Relaxed point defects in CuIrBe2 (Fm-3m)

Each is one defect in a periodic cell, named by the atoms that it adds and removes. Nearby atoms may have rearranged, and its site needn't be the most stable one. Unless it was free, the lattice is the bulk crystal's, which may come from another functional.

One interstitial H atom (Be8Cu4HIr4), relaxed in r2SCAN with the lattice free:
17
Lattice="0 0.0148 -5.4502 5.6272 0 0 0 -5.4502 0.0148" pbc="T T T"
Cu 2.843 -2.721 -5.393
Cu 0.029 -0.053 -5.388
Ir 2.843 -0.062 -5.379
Be 1.356 -1.384 -4.057
Be 4.329 -1.384 -4.057
Be 1.449 -4.11 -4.049
Be 4.236 -4.11 -4.049
Cu 0.029 -2.717 -2.725
Ir 2.843 -2.707 -2.735
Cu 2.843 -0.049 -2.72
Ir 0.029 -5.434 -2.642
H 0.029 -4.131 -1.31
Be 1.668 -4.117 -1.325
Be 4.018 -4.117 -1.325
Be 1.449 -1.393 -1.332
Be 4.236 -1.393 -1.332
Ir 0.029 -2.799 -0.007
